Relaxed structures: P63/mmc BaAgSb(0001) on P63mc BeO(11-20)

2 cells of BaAgSb(0001) on 2 of BeO(11-20), with [2-1-10] along [1-100]; the film is strained by +4.1% and −3.9% in the plane and +0.2% along its normal. The learned potential PET-MAD placed the film on the substrate, for up to three pairs of terminations. DFT then relaxed up to 6 Å on each side of the interface, with the rest of the substrate held and the rest of the film rigid, and the same atoms of each slab alone.

The interface (10 Ag, 10 Ba, 48 Be, 48 O and 10 Sb atoms), relaxed in r2SCAN+rVV10:
126
Lattice="0 4.657 0 -8.7324 0 0 0 0 53.76" pbc="T T F"
O -5.976 0.756 7.212
O -1.61 0.756 7.212
O -8.159 3.904 7.213
O -3.793 3.904 7.213
Be -4.474 0.61 7.393
Be -0.107 0.61 7.393
Be -6.658 4.052 7.393
Be -2.291 4.052 7.393
O -8.194 1.551 8.508
Be -6.546 1.57 8.476
O -3.828 1.551 8.508
Be -2.18 1.57 8.476
Be -8.73 3.09 8.476
O -6.012 3.108 8.508
Be -4.364 3.09 8.476
O -1.646 3.108 8.508
O -6.017 0.781 9.866
Be -4.371 0.772 9.882
O -1.651 0.781 9.866
Be -0.004 0.772 9.882
O -8.2 3.877 9.866
Be -6.554 3.886 9.882
O -3.833 3.877 9.866
Be -2.188 3.886 9.882
O -8.2 1.552 11.203
Be -6.55 1.552 11.203
O -3.833 1.552 11.203
Be -2.183 1.552 11.203
O -6.017 3.105 11.203
Be -4.366 3.105 11.203
O -1.65 3.105 11.203
Be 0 3.105 11.203
O -6.017 0.776 12.548
Be -4.366 0.776 12.548
O -1.65 0.776 12.548
Be 0 0.776 12.548
O -8.2 3.881 12.548
Be -6.55 3.881 12.548
O -3.833 3.881 12.548
Be -2.183 3.881 12.548
O -8.2 1.552 13.892
Be -6.55 1.552 13.892
O -3.833 1.552 13.892
Be -2.183 1.552 13.892
O -6.017 3.105 13.892
Be -4.366 3.105 13.892
O -1.65 3.105 13.892
Be 0 3.105 13.892
O -6.017 0.776 15.236
Be -4.366 0.776 15.236
O -1.65 0.776 15.236
Be 0 0.776 15.236
O -8.2 3.881 15.236
Be -6.55 3.881 15.236
O -3.833 3.881 15.236
Be -2.183 3.881 15.236
O -8.2 1.552 16.581
Be -6.55 1.552 16.581
O -3.833 1.552 16.581
Be -2.183 1.552 16.581
O -6.017 3.105 16.581
Be -4.366 3.105 16.581
O -1.65 3.105 16.581
Be 0 3.105 16.581
O -6.014 0.777 17.919
Be -4.361 0.774 17.926
O -1.651 0.775 17.927
Be -0.005 0.778 17.931
O -8.2 3.883 17.928
Be -6.554 3.883 17.925
O -3.834 3.878 17.924
Be -2.18 3.878 17.933
Be -6.56 1.562 19.23
O -3.833 1.544 19.264
O -8.203 1.551 19.264
Be -2.178 1.551 19.273
O -6.022 3.116 19.269
Be -4.365 3.098 19.255
O -1.65 3.106 19.267
Be -0.006 3.107 19.272
O -6.012 0.799 20.615
Be -4.351 0.753 20.643
O -1.657 0.768 20.648
Be -6.556 3.926 20.65
O -3.834 3.864 20.627
Be -0.012 0.771 20.68
O -8.2 3.89 20.652
Be -2.177 3.878 20.676
Be -6.689 1.794 21.65
Be -2.29 1.676 21.834
Be -4.435 2.928 21.774
Be -0.13 2.971 21.837
O -3.821 1.532 21.929
O -8.151 1.606 21.903
O -5.959 3.115 21.929
O -1.64 3.058 21.919
Ba -5.699 0.397 24.168
Ag -2.593 0.426 25.842
Sb -8.565 0.386 25.928
Sb -4.136 2.76 25.957
Ag -7.122 2.719 26.131
Ba -1.287 2.73 28.243
Ba -5.635 0.407 28.337
Ag -8.61 0.405 30.602
Sb -2.745 0.406 30.602
Sb -7.112 2.734 30.602
Ag -4.243 2.734 30.602
Ba -5.67 0.405 32.908
Ba -1.304 2.734 32.908
Sb -8.594 0.407 35.215
Ag -2.728 0.406 35.217
Ag -7.094 2.734 35.217
Sb -4.228 2.735 35.215
Ba -5.671 0.406 37.525
Ba -1.304 2.735 37.525
Ag -8.61 0.405 39.833
Sb -2.745 0.406 39.834
Sb -7.112 2.734 39.834
Ag -4.243 2.734 39.833
Ba -1.276 2.734 42.116
Ba -5.695 0.407 42.188
Ag -2.801 0.41 44.278
Sb -4.218 2.739 44.422
Sb -8.593 0.405 44.539
Ag -6.995 2.731 44.568
Ba -1.448 2.736 46.361

The strained slab of P63/mmc BaAgSb(0001) alone (10 Ag, 10 Ba and 10 Sb atoms), relaxed in r2SCAN+rVV10:
30
Lattice="0 4.657 0 -8.7324 0 0 0 0 35.84" pbc="T T F"
Ba -5.809 0.464 6.807
Ag -2.648 0.463 8.556
Sb -4.216 2.792 8.596
Sb -8.595 0.464 8.698
Ag -7.156 2.793 8.844
Ba -1.336 2.793 10.946
Ba -5.669 0.464 11.036
Ag -8.637 0.464 13.303
Sb -2.773 0.465 13.304
Sb -7.139 2.793 13.304
Ag -4.271 2.792 13.303
Ba -5.698 0.464 15.611
Ba -1.332 2.792 15.611
Sb -8.621 0.466 17.917
Ag -2.755 0.465 17.919
Ag -7.121 2.793 17.919
Sb -4.255 2.794 17.917
Ba -5.698 0.465 20.227
Ba -1.332 2.794 20.227
Ag -8.637 0.464 22.535
Sb -2.773 0.465 22.536
Sb -7.139 2.793 22.536
Ag -4.271 2.792 22.535
Ba -1.304 2.793 24.818
Ba -5.723 0.466 24.889
Ag -2.829 0.469 26.98
Sb -4.245 2.798 27.124
Sb -8.621 0.464 27.241
Ag -7.022 2.789 27.27
Ba -1.475 2.795 29.063
